Relaxed surfaces of PN9S (P21/c)

Miller indices refer to the conventional cell with roughly a = 6.1 Å, b = 15.6 Å, c = 7.6 Å, beta = 97.1°. A slab's termination, or an adsorbate's site, needn't be the most stable one. Unless it was free, the lattice is the bulk crystal's, which may come from another functional.

A (10-2) slab (108 N, 12 P and 12 S atoms), relaxed in r2SCAN+rVV10:
132
Lattice="13.491 0 0 0 15.0509 0 0 0 25.3797" pbc="T T F"
N 3.249 1.863 6.895
N 9.994 5.662 6.895
N 11.024 9.431 6.948
N 4.278 13.145 6.948
N 12.6 7.689 7.081
N 11.822 8.502 7.08
N 5.077 14.075 7.08
N 5.854 14.887 7.081
N 2.81 11.261 7.628
N 9.555 11.315 7.628
N 1.672 10.837 7.815
N 8.418 11.739 7.815
N 2.923 2.205 7.916
N 9.668 5.32 7.916
N 0.658 10.362 7.932
N 7.404 12.215 7.932
P 9.93 9.761 8.178
P 3.184 12.816 8.178
S 8.449 8.598 8.502
S 1.703 13.978 8.502
N 2.476 2.616 8.988
N 9.222 4.91 8.988
N 11.01 10.019 9.463
N 4.264 12.558 9.463
S 4.779 1.032 10.244
S 11.525 6.493 10.244
N 8.1 1.875 10.259
N 1.355 5.65 10.259
N 4.174 7.608 10.35
N 10.92 14.968 10.35
P 3.344 2.275 10.411
P 10.089 5.251 10.411
N 3.486 8.493 10.44
N 2.788 9.508 10.409
N 9.533 13.069 10.409
N 10.231 14.083 10.44
N 12.555 2.744 10.604
N 5.81 4.782 10.604
N 10.661 9.76 10.612
N 3.916 12.817 10.612
N 11.569 3.253 10.784
N 4.824 4.273 10.784
N 10.464 3.728 11.05
N 3.719 3.798 11.05
N 8.03 11.24 11.036
N 1.285 11.337 11.036
N 6.898 10.79 11.187
N 0.153 11.786 11.187
N 7.873 2.179 11.317
N 1.127 5.346 11.317
N 5.892 10.291 11.261
N 12.638 12.285 11.261
N 1.408 1.008 11.421
N 8.154 6.518 11.421
N 0.725 0.115 11.459
N 2.085 2.033 11.5
N 8.831 5.493 11.5
N 7.471 7.41 11.459
P 1.654 9.794 11.623
P 8.4 12.783 11.623
N 10.455 9.541 11.696
N 3.709 13.035 11.696
S 0.189 8.601 11.897
S 6.935 13.975 11.897
N 7.512 2.535 12.439
N 0.766 4.991 12.439
N 2.687 10.06 12.94
N 9.432 12.516 12.94
S 10.009 1.075 13.482
S 3.264 6.45 13.482
N 13.234 2.015 13.684
N 6.489 5.51 13.684
P 8.544 2.268 13.757
P 1.799 5.257 13.757
N 9.473 7.64 13.921
N 8.113 9.558 13.88
N 1.367 13.018 13.88
N 2.727 14.936 13.921
N 8.79 8.533 13.959
N 2.045 14.043 13.959
N 4.306 2.766 14.118
N 11.051 4.76 14.118
N 2.325 9.705 14.063
N 9.071 12.871 14.063
N 3.3 3.265 14.193
N 10.046 4.261 14.193
N 2.168 3.714 14.343
N 8.913 3.811 14.343
N 6.48 11.323 14.33
N 13.225 11.253 14.33
N 12.12 10.778 14.595
N 5.375 11.798 14.595
N 13.028 2.234 14.768
N 6.283 5.291 14.768
N 11.134 10.269 14.776
N 4.388 12.307 14.776
N 6.713 0.968 14.94
N 13.458 6.558 14.94
N 6.024 0.083 15.03
N 7.41 1.982 14.971
N 0.665 5.543 14.971
N 12.77 7.443 15.03
P 6.855 9.8 14.968
P 0.109 12.776 14.968
S 5.419 8.558 15.135
N 2.098 9.401 15.121
N 8.844 13.176 15.121
S 12.165 14.019 15.135
N 12.679 2.493 15.917
N 5.934 5.032 15.917
N 7.722 10.141 16.392
N 0.976 12.435 16.392
S 1.75 1.073 16.877
S 8.495 6.453 16.877
P 0.269 2.235 17.201
P 7.014 5.29 17.201
N 9.54 2.836 17.448
N 2.794 4.689 17.448
N 7.275 9.731 17.464
N 0.53 12.845 17.464
N 8.526 3.311 17.565
N 1.781 4.214 17.565
N 7.389 3.736 17.751
N 0.643 3.79 17.751
N 11.089 0.164 18.299
N 11.867 0.976 18.3
N 5.121 6.549 18.3
N 4.344 7.362 18.299
N 12.665 1.906 18.432
N 5.92 5.62 18.432
N 6.949 9.388 18.484
N 0.204 13.188 18.484

A (001) slab (72 N, 8 P and 8 S atoms), relaxed in r2SCAN+rVV10:
88
Lattice="6.1209 0 0 0 15.0509 0 0 0 32.4497" pbc="T T F"
N 1.527 5.197 6.742
N 1.185 5.03 7.8
N 3.357 2.693 8.498
S 4.513 6.477 8.516
N 0.921 4.808 8.984
N 4.825 14.792 9.12
N 4.049 3.253 9.185
P 5.514 5.258 9.582
N 5.324 13.893 9.578
N 5.887 12.861 9.949
N 4.784 3.793 10.015
N 1.007 1.746 10.492
N 5.926 5.635 11.173
N 0.433 6.675 11.367
N 0.662 11.079 11.425
N 0.668 2.109 11.501
P 0.059 12.65 11.591
N 0.996 7.604 11.661
N 4.588 12.449 12.148
N 2.78 4.855 12.224
N 1.506 10.709 12.238
S 3.844 1.07 12.274
N 0.404 2.532 12.626
S 1.149 13.89 12.551
N 3.545 4.307 12.84
N 2.282 10.287 12.935
N 4.192 7.775 13.005
P 4.972 2.257 13.256
N 4.307 12.805 13.292
N 4.73 8.643 13.477
N 4.374 3.801 13.595
N 5.333 9.646 13.857
N 0.523 5.809 14.262
N 3.94 13.112 14.309
N 5.344 1.955 14.871
N 5.968 0.939 15.175
N 0.165 5.405 15.248
N 0.189 11.41 15.241
P 5.681 9.863 15.491
N 0.404 0.05 15.581
N 2.222 2.714 15.741
S 3.339 6.432 16.014
N 1.014 11.85 16.04
N 4.116 10.111 16.1
N 2.984 3.201 16.41
N 6.002 4.94 16.35
S 0.658 8.619 16.436
N 1.775 12.337 16.709
N 3.593 15.001 16.868
P 4.437 5.188 16.959
N 3.808 3.641 17.208
N 3.832 9.646 17.201
N 4.15 14.112 17.274
N 4.774 13.096 17.579
N 0.057 1.938 18.14
N 3.474 9.242 18.188
N 4.785 5.405 18.593
N 5.745 11.249 18.855
N 5.389 6.408 18.972
N 5.812 2.246 19.158
P 5.146 12.794 19.194
N 5.926 7.276 19.445
N 1.716 4.764 19.515
N 0.452 10.744 19.61
N 3.594 12.519 19.824
S 2.848 1.161 19.898
N 2.491 4.342 20.212
N 1.217 10.196 20.226
S 0.154 13.981 20.176
N 5.531 2.602 20.301
N 3.001 7.447 20.789
P 3.938 2.4 20.858
N 3.329 12.942 20.949
N 3.335 3.972 21.024
N 3.564 8.376 21.083
N 4.193 9.416 21.277
N 2.99 13.305 21.958
N 5.334 11.258 22.434
N 4.231 2.19 22.501
N 4.795 1.158 22.871
P 4.605 9.792 22.868
N 5.293 0.259 23.33
N 6.069 11.797 23.265
N 3.077 10.243 23.465
S 5.605 8.574 23.934
N 0.64 12.358 23.952
N 2.812 10.021 24.65
N 2.47 9.854 25.708

A (111) slab (108 N, 12 P and 12 S atoms), relaxed in r2SCAN+rVV10:
132
Lattice="10.4213 0 0 4.2188 15.6907 0 0 0 29.1896" pbc="T T F"
N 13.577 12.268 6.99
N 5.579 1.783 7.565
N 12.272 9.181 8.016
N 13.417 12.518 8.073
N 12.332 8.105 8.336
N 5.465 2.363 8.522
N 1.862 6.903 8.608
N 4.38 6.265 8.762
S 12.817 15.668 8.772
N 5.466 6.477 9.301
S 5.134 9.931 9.282
N 13.307 12.677 9.29
N 9.201 14.711 9.426
N 5.231 3.057 9.516
N 5.964 13.727 9.55
N 2.374 4.7 9.611
P 2.969 6.279 9.71
N 6.499 6.674 9.7
N 10.138 14.256 9.849
P 12.667 14.125 9.879
N 7.707 3.411 10.077
N 5.913 12.931 10.341
N 11.098 13.709 10.392
N 8.8 3.018 10.476
N 2.545 3.964 10.58
N 9.849 2.712 10.744
P 6.266 2.944 10.843
N 8.965 11.246 10.802
N 12.092 10.41 11.03
P 5.241 10.601 11.066
N 5.925 12.132 11.278
N 13.496 13.996 11.341
N 2.65 3.222 11.42
N 13.14 10.527 11.419
S 3.126 7.046 11.452
N 5.675 4.35 11.572
N 8.924 7.888 11.598
S 6.296 1.369 11.917
N 8.984 11.397 11.916
N 1.35 0.423 12.016
N 8.799 6.842 11.993
N 3.81 10.647 11.973
N 6.266 9.886 12.199
N 13.25 14.793 12.245
N 8.566 5.681 12.337
N 6.061 8.734 12.576
N 5.679 4.424 12.8
N 1.263 1.043 12.95
S 8.387 14.459 12.909
N 10.951 4.974 13.015
N 5.988 7.692 12.996
N 9.067 11.474 13.143
N 13.122 15.463 13.14
N 8.735 3.516 13.494
P 9.391 5.064 13.677
N 1.503 5.12 13.752
S 11.618 8.564 13.796
N 1.061 1.785 13.913
N 5.634 4.583 13.912
N 12.258 12.374 13.851
P 8.398 12.827 13.9
N 4.887 13.358 13.936
N 5.878 12.885 14.178
N 2.458 5.258 14.329
N 8.681 2.792 14.489
N 6.906 12.308 14.525
N 3.515 2.13 14.665
N 12.162 11.645 14.7
N 7.963 9.179 14.861
N 4.544 1.553 15.011
N 5.534 1.079 15.253
P 2.023 1.61 15.29
N 8.584 2.063 15.339
N 4.788 9.854 15.278
N 9.36 12.652 15.277
S 9.225 5.873 15.394
N 8.918 9.317 15.438
P 11.452 9.373 15.513
N 12.107 10.921 15.695
N 1.354 2.963 16.047
N 11.94 14.665 16.05
N 4.434 6.745 16.193
N 9.892 9.464 16.175
N 9.158 13.394 16.24
S 6.253 15.669 16.281
N 4.743 10.013 16.39
N 4.361 5.703 16.614
N 12.276 8.756 16.852
N 11.811 15.335 16.944
N 4.155 4.551 16.991
N 6.611 3.79 17.217
N 12.044 7.596 17.196
N 9.071 14.014 17.174
N 1.437 3.04 17.274
S 4.125 13.068 17.273
N 11.919 6.549 17.591
N 4.746 10.087 17.618
S 7.295 7.392 17.738
N 7.346 0.441 17.849
N 7.702 3.91 17.77
N 7.772 11.215 17.77
N 4.496 2.305 17.912
P 5.18 3.836 18.124
N 8.751 4.027 18.159
P 4.155 11.493 18.347
N 1.456 3.192 18.387
N 10.993 11.725 18.446
N 7.876 10.473 18.609
N 12.043 11.419 18.714
N 9.744 0.728 18.797
N 4.509 1.506 18.848
N 13.136 11.026 19.112
N 0.283 0.182 19.34
P 8.176 0.313 19.31
N 3.922 7.764 19.49
P 7.452 8.158 19.479
N 4.457 0.71 19.64
N 8.047 9.738 19.579
N 5.191 11.38 19.674
N 5.439 15.416 19.764
N 7.536 1.76 19.899
S 5.287 4.506 19.908
N 4.956 7.96 19.889
N 6.041 8.172 20.427
S 12.245 14.46 20.418
N 8.559 7.534 20.582
N 4.956 12.075 20.668
N 8.511 6.332 20.854
N 7.426 1.919 21.116
N 8.571 5.256 21.174
N 4.842 12.654 21.624
N 7.265 2.17 22.2
